Relaxed structures: W(110) on Ga-ended Ti2GaC(0001) (211 MAX structure)

The metal film is strained to fit the substrate, and the learned potential PET-MAD placed it. DFT then relaxed the substrate's upper half and the film's two nearest planes, with the rest of the film rigid.

The substrate's slab alone (16 C, 16 Ga and 32 Ti atoms), relaxed in r2SCAN+rVV10:
64
Lattice="0 5.3021 0 -12.2447 0 0 0 0 30.9954" pbc="T T F"
Ti -10.715 0.883 5.5
Ti -7.654 0.883 5.5
Ti -4.593 0.883 5.5
Ti -1.531 0.883 5.5
Ti -9.184 3.534 5.5
Ti -6.123 3.534 5.5
Ti -3.062 3.534 5.5
Ti -0.001 3.534 5.5
C -9.185 -0.001 6.615
C -6.124 -0.001 6.615
C -3.062 -0.001 6.615
C -0.001 -0.001 6.615
C -10.715 2.651 6.615
C -7.654 2.651 6.615
C -4.593 2.651 6.615
C -1.532 2.651 6.615
Ti -9.185 1.767 7.781
Ti -6.123 1.767 7.781
Ti -3.062 1.767 7.781
Ti -0.001 1.767 7.781
Ti -10.715 4.418 7.781
Ti -7.654 4.418 7.781
Ti -4.593 4.418 7.781
Ti -1.532 4.418 7.781
Ga -10.714 0.884 9.957
Ga -7.653 0.884 9.957
Ga -4.592 0.884 9.957
Ga -1.531 0.884 9.957
Ga -9.184 3.535 9.957
Ga -6.122 3.535 9.957
Ga -3.061 3.535 9.957
Ga 0 3.535 9.957
Ti -9.184 1.767 12.141
Ti -6.122 1.767 12.141
Ti -3.061 1.767 12.141
Ti 0 1.767 12.141
Ti -10.714 4.418 12.141
Ti -7.653 4.418 12.141
Ti -4.592 4.418 12.141
Ti -1.531 4.418 12.141
C -9.183 0 13.272
C -6.122 0 13.272
C -3.061 0 13.272
C 0 0 13.272
C -10.714 2.651 13.272
C -7.653 2.651 13.272
C -4.592 2.651 13.272
C -1.53 2.651 13.272
Ti -10.714 0.883 14.435
Ti -7.652 0.883 14.435
Ti -4.591 0.883 14.435
Ti -1.53 0.883 14.435
Ti -9.183 3.534 14.435
Ti -6.122 3.534 14.435
Ti -3.061 3.534 14.435
Ti 0 3.534 14.435
Ga -9.184 1.767 16.573
Ga -6.123 1.767 16.573
Ga -3.062 1.767 16.573
Ga -0.001 1.767 16.573
Ga -10.715 4.418 16.573
Ga -7.654 4.418 16.573
Ga -4.593 4.418 16.573
Ga -1.532 4.418 16.573

The strained film alone (36 W atoms), relaxed in r2SCAN+rVV10:
36
Lattice="0 5.3021 0 -12.2447 0 0 0 0 30.9954" pbc="T T F"
W -2.812 0.566 18.949
W -0.091 1.155 18.949
W -9.614 1.744 18.949
W -6.893 2.333 18.949
W -4.172 2.922 18.949
W -1.451 3.512 18.949
W -10.975 4.101 18.949
W -8.254 4.69 18.949
W -5.533 5.279 18.949
W -10.293 0.271 21.088
W -7.571 0.861 21.088
W -4.85 1.45 21.088
W -2.129 2.039 21.088
W -11.653 2.628 21.088
W -8.932 3.217 21.088
W -6.211 3.806 21.088
W -3.49 4.395 21.088
W -0.769 4.984 21.088
W -2.81 0.565 23.306
W -0.089 1.154 23.306
W -9.613 1.744 23.306
W -6.892 2.333 23.306
W -4.171 2.922 23.306
W -1.45 3.511 23.306
W -10.973 4.1 23.306
W -8.252 4.689 23.306
W -5.531 5.278 23.306
W -10.293 0.271 25.542
W -7.572 0.86 25.542
W -4.851 1.449 25.542
W -2.13 2.038 25.542
W -11.653 2.627 25.542
W -8.932 3.216 25.542
W -6.211 3.806 25.542
W -3.49 4.395 25.542
W -0.769 4.984 25.542
